Relaxed surfaces of Hf3Ta2SiAl2 (Cmcm)

Miller indices refer to the conventional cell with roughly a = 13.7 Å, b = 7.9 Å, c = 5.4 Å. A slab's termination, or an adsorbate's site, needn't be the most stable one. Unless it was free, the lattice is the bulk crystal's, which may come from another functional.

A (110) slab (8 Al, 12 Hf, 4 Si and 8 Ta atoms), relaxed in r2SCAN with the first 12 atoms held:
32
Lattice="5.381 0 0 0 7.9157 0 0 0 27.0644" pbc="T T F"
Hf 4.036 4.96 10.925
Hf 1.345 2.995 11.003
Al 1.345 0.756 12.667
Hf 4.036 2.013 12.699
Hf 1.345 5.871 12.668
Al 4.036 7.127 12.7
Hf 1.345 2.924 14.442
Hf 4.036 4.889 14.364
Ta 0 0.04 15.007
Ta 2.69 0.04 15.007
Si 4.036 2.381 15.38
Al 1.345 5.543 15.438
Hf 4.036 1.046 7.66
Hf 1.345 6.768 7.749
Si 4.036 6.323 8.05
Ta 2.691 4.056 8.321
Ta 5.38 4.056 8.321
Al 1.345 1.606 8.413
Al 4.036 2.352 10.013
Si 1.345 5.498 10.085
Ta 2.695 7.839 10.288
Ta 5.377 7.839 10.288
Si 1.345 1.518 16.817
Al 4.036 6.289 16.756
Ta -0.001 3.872 17.304
Ta 2.691 3.872 17.304
Hf 4.036 0.98 17.809
Hf 1.345 6.923 17.881
Hf 1.345 1.813 19.39
Hf 4.036 6.029 19.42
Al 4.036 3.152 19.682
Al 1.345 4.696 19.653

A (100) slab (8 Al, 12 Hf, 4 Si and 8 Ta atoms), relaxed in r2SCAN with the first 12 atoms held:
32
Lattice="5.381 0 0 0 7.9316 0 0 0 27.0396" pbc="T T F"
Hf 4.036 2.985 11.028
Hf 1.345 4.946 11.028
Si 4.036 0.85 12.689
Hf 1.345 1.934 12.689
Hf 4.036 5.997 12.689
Si 1.345 7.082 12.689
Hf 4.036 2.985 14.351
Hf 1.345 4.946 14.351
Ta 0 0 14.902
Ta 2.69 0 14.902
Al 1.345 2.384 15.454
Al 4.036 5.547 15.454
Hf 1.345 1.137 7.642
Hf 4.036 6.794 7.642
Ta 0 3.966 8.172
Ta 2.69 3.966 8.172
Al 4.036 1.554 8.501
Al 1.345 6.378 8.501
Al 1.345 2.399 10
Al 4.036 5.533 10
Ta 0 0 10.433
Ta 2.69 0 10.433
Al 4.036 1.564 16.768
Al 1.345 6.368 16.768
Ta 0 3.966 17.322
Ta 2.69 3.966 17.322
Hf 1.345 0.983 17.922
Hf 4.036 6.948 17.922
Hf 4.036 2.084 19.453
Si 1.345 3.13 19.513
Si 4.036 4.802 19.513
Hf 1.345 5.847 19.453

A (001) slab (8 Al, 12 Hf, 4 Si and 8 Ta atoms), relaxed in r2SCAN:
32
Lattice="7.9157 0 0 -3.9419 6.8643 0 0 0 25.762" pbc="T T F"
Ta 0.157 4.53 7.676
Al 3.165 0.002 8.719
Al 6.333 2.739 8.774
Si 2.427 4.166 8.854
Hf 1.025 1.822 8.958
Hf 4.941 5.169 9.014
Hf 2.022 6.801 9.043
Ta 3.916 2.307 10.04
Ta 0.056 4.572 10.203
Hf 1.923 0.016 11.482
Hf -0.933 1.684 11.508
Si 1.587 2.707 11.521
Al 4.72 0.039 11.623
Al -2.347 4.097 11.583
Hf 2.949 5.12 11.576
Ta 3.883 2.346 12.855
Ta 0.091 4.518 12.907
Al -0.747 6.826 14.139
Hf 1.024 1.744 14.186
Al 6.321 2.768 14.179
Si 2.387 4.157 14.241
Hf 4.907 5.18 14.254
Hf 2.051 6.848 14.28
Ta 3.918 2.292 15.559
Ta 0.058 4.557 15.722
Hf 1.952 0.063 16.719
Hf -0.967 1.695 16.748
Hf 2.949 5.042 16.804
Si 1.547 2.699 16.908
Al -2.359 4.126 16.988
Al 0.808 6.862 17.043
Ta 3.817 2.335 18.085

A (011) slab (20 Al, 30 Hf, 10 Si and 20 Ta atoms), relaxed in r2SCAN:
80
Lattice="9.5846 0 0 0 13.7011 0 0 0 25.178" pbc="T T F"
Si 6.278 0 7.555
Hf 1.582 1.721 7.83
Hf 1.582 11.98 7.83
Al 5.861 4.066 7.913
Al 5.861 9.635 7.913
Ta 7.788 2.024 8.108
Ta 7.788 11.677 8.108
Al 0.242 4.08 8.236
Ta 3.01 4.571 8.178
Ta 3.01 9.13 8.178
Al 0.242 9.622 8.236
Hf 0.701 6.851 8.26
Hf 5.413 6.851 8.39
Hf 4.575 1.691 8.73
Hf 4.575 12.01 8.73
Si 9.368 0 8.832
Si 3.016 6.851 9.647
Hf 7.785 5.229 9.819
Hf 7.785 8.472 9.819
Al 2.512 2.776 10.232
Al 2.512 10.925 10.232
Hf 6.958 0 10.305
Ta 9.324 2.226 10.318
Ta 4.526 4.673 10.339
Ta 4.526 9.028 10.339
Ta 9.324 11.475 10.318
Hf 2.151 0 10.403
Al 6.595 2.771 10.53
Al 6.595 10.931 10.53
Hf 1.263 5.197 10.875
Hf 1.263 8.504 10.875
Si 6.068 6.851 11.106
Si 9.365 0 11.882
Hf 4.51 1.647 12.064
Hf 4.51 12.054 12.064
Al 8.779 4.075 12.38
Al 8.779 9.626 12.38
Hf 3.647 6.851 12.48
Ta 1.25 2.193 12.589
Ta 6.042 4.601 12.589
Ta 6.042 9.101 12.589
Ta 1.25 11.508 12.589
Hf 8.437 6.851 12.698
Al 3.305 4.075 12.798
Al 3.305 9.626 12.798
Hf 7.574 1.647 13.114
Hf 7.574 12.054 13.114
Si 2.718 0 13.296
Si 6.016 6.851 14.072
Hf 1.236 5.197 14.303
Hf 1.236 8.504 14.303
Al 5.489 2.771 14.648
Al 5.489 10.931 14.648
Hf 0.348 0 14.775
Ta 7.558 4.673 14.839
Ta 7.558 9.028 14.839
Hf 5.126 0 14.874
Ta 2.76 2.226 14.86
Al 9.572 2.776 14.946
Al 9.572 10.925 14.946
Ta 2.76 11.475 14.86
Hf 4.299 5.229 15.36
Hf 4.299 8.472 15.36
Si 9.068 6.851 15.531
Si 2.716 0 16.346
Hf 7.508 1.691 16.448
Hf 7.508 12.01 16.448
Hf 6.671 6.851 16.788
Al 2.257 4.08 16.942
Hf 1.798 6.851 16.919
Al 2.257 9.622 16.942
Ta 9.073 4.571 17
Ta 9.073 9.13 17
Ta 4.296 2.024 17.07
Ta 4.296 11.677 17.07
Hf 0.917 1.721 17.348
Al 6.223 4.066 17.265
Al 6.223 9.635 17.265
Hf 0.917 11.98 17.348
Si 5.806 0 17.623

A (210) slab (16 Al, 24 Hf, 8 Si and 16 Ta atoms), relaxed in r2SCAN:
64
Lattice="5.381 0 0 0 20.9609 0 0 0 24.3006" pbc="T T F"
Al 1.345 2.144 7.417
Si 1.345 18.842 7.565
Hf 1.345 10.755 7.733
Al 4.036 12.04 7.922
Ta 0.062 4.574 8.04
Ta 2.629 4.574 8.04
Hf 1.345 16.242 7.978
Hf 4.036 18.073 8.249
Hf 1.345 7.41 8.409
Al 1.345 13.46 8.414
Ta 0.029 20.865 8.7
Ta 2.662 20.865 8.7
Al 4.036 2.33 8.816
Si 4.036 6.693 8.867
Hf 4.036 9.418 8.896
Hf 4.036 14.753 8.983
Hf 1.345 2.625 10.235
Si 1.345 5.303 10.226
Al 1.345 9.582 10.152
Hf 1.345 18.315 10.259
Ta 0.003 11.998 10.421
Ta 2.687 11.998 10.421
Al 4.036 19.454 10.641
Hf 4.036 4.481 10.768
Hf 1.345 14.857 10.895
Al 1.345 20.94 11.143
Ta 2.694 7.427 11.211
Ta 5.377 7.427 11.211
Hf 4.036 16.784 11.396
Hf 4.036 1.162 11.451
Al 4.036 9.856 11.617
Si 4.036 14.095 11.597
Si 1.345 12.772 12.704
Al 1.345 17.011 12.683
Hf 1.345 4.744 12.849
Hf 1.345 10.083 12.904
Ta 0.004 19.44 13.09
Ta 2.687 19.44 13.09
Al 4.036 5.928 13.158
Hf 4.036 12.01 13.405
Hf 1.345 1.426 13.533
Al 1.345 7.414 13.659
Ta 2.694 14.869 13.88
Ta 5.378 14.869 13.88
Hf 4.036 8.553 14.042
Si 4.036 0.603 14.074
Hf 4.036 3.281 14.066
Al 4.036 17.285 14.149
Hf 1.345 12.114 15.318
Hf 1.345 17.449 15.405
Si 1.345 20.174 15.433
Al 1.345 3.576 15.484
Ta 2.719 6.002 15.601
Ta 5.352 6.002 15.601
Al 4.036 13.407 15.887
Hf 4.036 19.457 15.892
Hf 1.345 8.794 16.052
Ta 2.752 1.332 16.261
Ta 5.319 1.332 16.261
Hf 4.036 10.626 16.322
Al 1.345 14.827 16.378
Hf 4.036 16.112 16.568
Si 4.036 8.025 16.736
Al 4.036 3.762 16.884

A (110) slab (16 Al, 24 Hf, 8 Si and 16 Ta atoms), relaxed in r2SCAN:
64
Lattice="5.381 0 0 0 15.8313 0 0 0 28.7618" pbc="T T F"
Al 1.345 0.813 7.37
Al 4.036 15.08 7.384
Hf 4.036 2.056 7.708
Hf 1.345 13.88 7.69
Hf 4.036 12.945 9.214
Hf 1.345 2.87 9.304
Hf 4.036 4.809 9.255
Hf 1.345 10.872 9.381
Ta 0.002 0.028 9.779
Ta 2.689 0.028 9.779
Si 4.036 10.332 9.93
Ta 0.011 8.043 9.977
Ta 2.679 8.043 9.977
Al 1.345 5.583 10.153
Si 4.036 2.358 10.273
Al 1.345 13.483 10.342
Al 4.036 6.3 11.62
Si 1.345 1.523 11.686
Al 4.036 14.223 11.659
Si 1.345 9.458 11.765
Ta 2.692 3.899 12.026
Ta 5.38 3.899 12.026
Ta 2.692 11.782 12.033
Ta 5.38 11.782 12.033
Hf 4.036 0.993 12.65
Hf 4.036 8.936 12.572
Hf 1.345 6.941 12.7
Hf 1.345 14.875 12.763
Hf 1.345 1.904 14.357
Al 4.036 3.163 14.394
Al 1.345 4.697 14.365
Hf 4.036 5.954 14.361
Hf 1.345 9.814 14.401
Al 4.036 11.071 14.396
Al 1.345 12.605 14.368
Hf 4.036 13.863 14.405
Hf 4.036 0.892 15.999
Hf 4.036 8.826 16.062
Hf 1.345 14.774 16.112
Hf 1.345 6.832 16.19
Ta 0.001 3.986 16.729
Ta 2.689 3.986 16.729
Ta 0.001 11.868 16.736
Ta 2.689 11.868 16.736
Si 4.036 6.31 16.996
Al 1.345 1.545 17.103
Al 1.345 9.467 17.141
Si 4.036 14.244 17.076
Al 4.036 2.285 18.42
Si 1.345 13.41 18.489
Al 4.036 10.185 18.609
Si 1.345 5.435 18.832
Ta 2.702 7.725 18.785
Ta 5.37 7.725 18.785
Ta 2.692 15.739 18.983
Ta 5.379 15.739 18.983
Hf 4.036 4.895 19.381
Hf 1.345 2.823 19.548
Hf 1.345 10.958 19.507
Hf 4.036 12.898 19.458
Hf 4.036 1.887 21.072
Hf 1.345 13.711 21.054
Al 1.345 0.687 21.378
Al 4.036 14.955 21.392
